Relaxed structures: TiNbAl

Shear strain was applied to TiNbAl between [11-20] and [1-100]. The strain is the decrease of the right angle between them, in hundredths of a radian. Only the atoms relaxed in the strained cells.

TiNbAl (P63/mmc), relaxed in r2SCAN+SOC (our DFT code):
{"group": "P6_3/mmc", "cell": {"a": 4.608, "c": 5.446}, "sites": [["Al", "2d", "1/3", "2/3", 0.75], ["Nb", "2a", 0, 0, 0], ["Ti", "2c", "1/3", "2/3", 0.25]]}

TiNbAl (P63/mmc), relaxed in OFR2 (VASP):
{"group": "P6_3/mmc", "cell": {"a": 4.585, "c": 5.415}, "sites": [["Al", "2d", "1/3", "2/3", 0.75], ["Nb", "2a", 0, 0, 0], ["Ti", "2c", "1/3", "2/3", 0.25]]}

TiNbAl (P63/mmc), relaxed in rev-vdW-DF2 (CP2K):
{"group": "P6_3/mmc", "cell": {"a": 4.615, "c": 5.442}, "sites": [["Al", "2d", "1/3", "2/3", 0.75], ["Nb", "2a", 0, 0, 0], ["Ti", "2c", "1/3", "2/3", 0.25]]}

TiNbAl (P63/mmc), +1.2% shear strain between [11-20] and [1-100], relaxed in r2SCAN (our DFT code):
{"group": "P2_1/m", "cell": {"a": 4.585, "b": 5.447, "c": 4.609, "beta": 119.48}, "sites": [["Al", "2e", 0.3334, 0.25, 0.6671], ["Nb", "2a", 0, 0, 0], ["Ti", "2e", 0.3333, 0.75, 0.668]]}

TiNbAl (P63/mmc), +1.2% shear strain between [11-20] and [1-100], relaxed in PBEsol (our DFT code):
{"group": "P2_1/m", "cell": {"a": 4.554, "b": 5.402, "c": 4.578, "beta": 119.48}, "sites": [["Al", "2e", 0.3334, 0.25, 0.6669], ["Nb", "2a", 0, 0, 0], ["Ti", "2e", 0.3333, 0.75, 0.6684]]}

TiNbAl (P63/mmc), +1.2% shear strain between [11-20] and [1-100], relaxed in r2SCAN+SOC (our DFT code):
{"group": "P2_1/m", "cell": {"a": 4.585, "b": 5.446, "c": 4.609, "beta": 119.48}, "sites": [["Al", "2e", 0.3334, 0.25, 0.6671], ["Nb", "2a", 0, 0, 0], ["Ti", "2e", 0.3333, 0.75, 0.668]]}

TiNbAl (P63/mmc), +1.2% shear strain between [11-20] and [1-100], relaxed in OFR2 (VASP):
{"group": "P2_1/m", "cell": {"a": 4.561, "b": 5.414, "c": 4.585, "beta": 119.48}, "sites": [["Al", "2e", 0.3334, 0.25, 0.6672], ["Nb", "2a", 0, 0, 0], ["Ti", "2e", 0.3333, 0.75, 0.668]]}

TiNbAl (P63/mmc), +1.2% shear strain between [11-20] and [1-100], relaxed in HSE06 (our DFT code):
{"group": "P2_1/m", "cell": {"a": 4.567, "b": 5.433, "c": 4.591, "beta": 119.48}, "sites": [["Al", "2e", 0.3333, 0.25, 0.6671], ["Nb", "2a", 0, 0, 0], ["Ti", "2e", 0.3333, 0.75, 0.668]]}

TiNbAl (P63/mmc), +2.4% shear strain between [11-20] and [1-100], relaxed in r2SCAN (our DFT code):
{"group": "P2_1/m", "cell": {"a": 4.561, "b": 5.447, "c": 4.609, "beta": 118.97}, "sites": [["Al", "2e", 0.3334, 0.25, 0.6676], ["Nb", "2a", 0, 0, 0], ["Ti", "2e", 0.3332, 0.75, 0.6693]]}

TiNbAl (P63/mmc), +2.4% shear strain between [11-20] and [1-100], relaxed in PBEsol (our DFT code):
{"group": "P2_1/m", "cell": {"a": 4.531, "b": 5.402, "c": 4.578, "beta": 118.97}, "sites": [["Al", "2e", 0.3334, 0.25, 0.6673], ["Nb", "2a", 0, 0, 0], ["Ti", "2e", 0.3332, 0.75, 0.67]]}

TiNbAl (P63/mmc), +2.4% shear strain between [11-20] and [1-100], relaxed in r2SCAN+SOC (our DFT code):
{"group": "P2_1/m", "cell": {"a": 4.561, "b": 5.446, "c": 4.609, "beta": 118.97}, "sites": [["Al", "2e", 0.3334, 0.25, 0.6676], ["Nb", "2a", 0, 0, 0], ["Ti", "2e", 0.3332, 0.75, 0.6693]]}

TiNbAl (P63/mmc), +2.4% shear strain between [11-20] and [1-100], relaxed in OFR2 (VASP):
{"group": "P2_1/m", "cell": {"a": 4.537, "b": 5.414, "c": 4.585, "beta": 118.97}, "sites": [["Al", "2e", 0.3335, 0.25, 0.6677], ["Nb", "2a", 0, 0, 0], ["Ti", "2e", 0.3331, 0.75, 0.6694]]}

TiNbAl (P63/mmc), +2.4% shear strain between [11-20] and [1-100], relaxed in HSE06 (our DFT code):
{"group": "P2_1/m", "cell": {"a": 4.544, "b": 5.433, "c": 4.592, "beta": 118.97}, "sites": [["Al", "2e", 0.3333, 0.25, 0.6675], ["Nb", "2a", 0, 0, 0], ["Ti", "2e", 0.3334, 0.75, 0.6693]]}

TiNbAl (P63/mmc), +3.6% shear strain between [11-20] and [1-100], relaxed in r2SCAN (our DFT code):
{"group": "P2_1/m", "cell": {"a": 4.537, "b": 5.447, "c": 4.609, "beta": 118.44}, "sites": [["Al", "2e", 0.3336, 0.25, 0.668], ["Nb", "2a", 0, 0, 0], ["Ti", "2e", 0.333, 0.75, 0.6706]]}

TiNbAl (P63/mmc), +3.6% shear strain between [11-20] and [1-100], relaxed in PBEsol (our DFT code):
{"group": "P2_1/m", "cell": {"a": 4.507, "b": 5.402, "c": 4.579, "beta": 118.44}, "sites": [["Al", "2e", 0.3336, 0.25, 0.6675], ["Nb", "2a", 0, 0, 0], ["Ti", "2e", 0.333, 0.75, 0.6716]]}

TiNbAl (P63/mmc), +3.6% shear strain between [11-20] and [1-100], relaxed in LDA (Quantum ESPRESSO):
{"group": "P2_1/m", "cell": {"a": 4.468, "b": 5.349, "c": 4.54, "beta": 118.44}, "sites": [["Al", "2e", 0.3336, 0.25, 0.6672], ["Nb", "2a", 0, 0, 0], ["Ti", "2e", 0.3329, 0.75, 0.6719]]}

TiNbAl (P63/mmc), +3.6% shear strain between [11-20] and [1-100], relaxed in r2SCAN+SOC (our DFT code):
{"group": "P2_1/m", "cell": {"a": 4.537, "b": 5.446, "c": 4.609, "beta": 118.44}, "sites": [["Al", "2e", 0.3336, 0.25, 0.6681], ["Nb", "2a", 0, 0, 0], ["Ti", "2e", 0.333, 0.75, 0.6706]]}

TiNbAl (P63/mmc), +3.6% shear strain between [11-20] and [1-100], relaxed in OFR2 (VASP):
{"group": "P2_1/m", "cell": {"a": 4.514, "b": 5.414, "c": 4.586, "beta": 118.44}, "sites": [["Al", "2e", 0.3337, 0.25, 0.6683], ["Nb", "2a", 0, 0, 0], ["Ti", "2e", 0.3329, 0.75, 0.6706]]}

TiNbAl (P63/mmc), +3.6% shear strain between [11-20] and [1-100], relaxed in HSE06 (our DFT code):
{"group": "P2_1/m", "cell": {"a": 4.52, "b": 5.433, "c": 4.592, "beta": 118.44}, "sites": [["Al", "2e", 0.3334, 0.25, 0.6681], ["Nb", "2a", 0, 0, 0], ["Ti", "2e", 0.3334, 0.75, 0.6705]]}

TiNbAl (P63/mmc), +3.6% shear strain between [11-20] and [1-100], relaxed in rev-vdW-DF2 (CP2K):
{"group": "P2_1/m", "cell": {"a": 4.543, "b": 5.442, "c": 4.616, "beta": 118.44}, "sites": [["Al", "2e", 0.3336, 0.25, 0.6677], ["Nb", "2a", 0, 0, 0], ["Ti", "2e", 0.333, 0.75, 0.6711]]}
